Relaxed crystal structures

LuRu (Pm-3m), relaxed in r2SCAN:
{"group": "Pm-3m", "cell": {"a": 3.312}, "sites": [["Lu", "1a", 0, 0, 0], ["Ru", "1b", 0.5, 0.5, 0.5]]}

LuIr3 (Pm-3m), relaxed in r2SCAN:
{"group": "Pm-3m", "cell": {"a": 3.99}, "sites": [["Lu", "1a", 0, 0, 0], ["Ir", "3c", 0, 0.5, 0.5]]}

Lu3TaN4 (Pm-3m), relaxed in r2SCAN:
{"group": "Pm-3m", "cell": {"a": 4.619}, "sites": [["Ta", "1a", 0, 0, 0], ["Lu", "3c", 0, 0.5, 0.5], ["N", "1b", 0.5, 0.5, 0.5], ["N", "3d", 0.5, 0, 0]]}

Lu3HfN4 (Pm-3m), relaxed in r2SCAN:
{"group": "Pm-3m", "cell": {"a": 4.666}, "sites": [["Hf", "1a", 0, 0, 0], ["Lu", "3c", 0, 0.5, 0.5], ["N", "1b", 0.5, 0.5, 0.5], ["N", "3d", 0.5, 0, 0]]}

LuTaOs2 (Pm-3m), relaxed in r2SCAN:
{"group": "Pm-3m", "cell": {"a": 6.487}, "sites": [["Lu", "1a", 0, 0, 0], ["Lu", "3d", 0.5, 0, 0], ["Ta", "1b", 0.5, 0.5, 0.5], ["Ta", "3c", 0, 0.5, 0.5], ["Os", "8g", 0.2604, 0.2604, 0.2604]]}

LuWOs2 (Pm-3m), relaxed in r2SCAN:
{"group": "Pm-3m", "cell": {"a": 6.417}, "sites": [["Lu", "1a", 0, 0, 0], ["Lu", "3d", 0.5, 0, 0], ["W", "1b", 0.5, 0.5, 0.5], ["W", "3c", 0, 0.5, 0.5], ["Os", "8g", 0.2594, 0.2594, 0.2594]]}

LuWRe2 (Pm-3m), no spin, relaxed in r2SCAN:
{"group": "Pm-3m", "cell": {"a": 6.458}, "sites": [["Lu", "1a", 0, 0, 0], ["Lu", "3d", 0.5, 0, 0], ["W", "1b", 0.5, 0.5, 0.5], ["W", "3c", 0, 0.5, 0.5], ["Re", "8g", 0.2621, 0.2621, 0.2621]]}

LuVOs2 (Pm-3m), relaxed in r2SCAN:
{"group": "Pm-3m", "cell": {"a": 6.329}, "sites": [["Lu", "1a", 0, 0, 0], ["Lu", "3d", 0.5, 0, 0], ["V", "1b", 0.5, 0.5, 0.5], ["V", "3c", 0, 0.5, 0.5], ["Os", "8g", 0.2657, 0.2657, 0.2657]]}

Lu4Ta3Os9 (Pm-3m), relaxed in r2SCAN:
{"group": "Pm-3m", "cell": {"a": 6.455}, "sites": [["Lu", "1a", 0, 0, 0], ["Lu", "3d", 0.5, 0, 0], ["Os", "1b", 0.5, 0.5, 0.5], ["Ta", "3c", 0, 0.5, 0.5], ["Os", "8g", 0.2592, 0.2592, 0.2592]]}
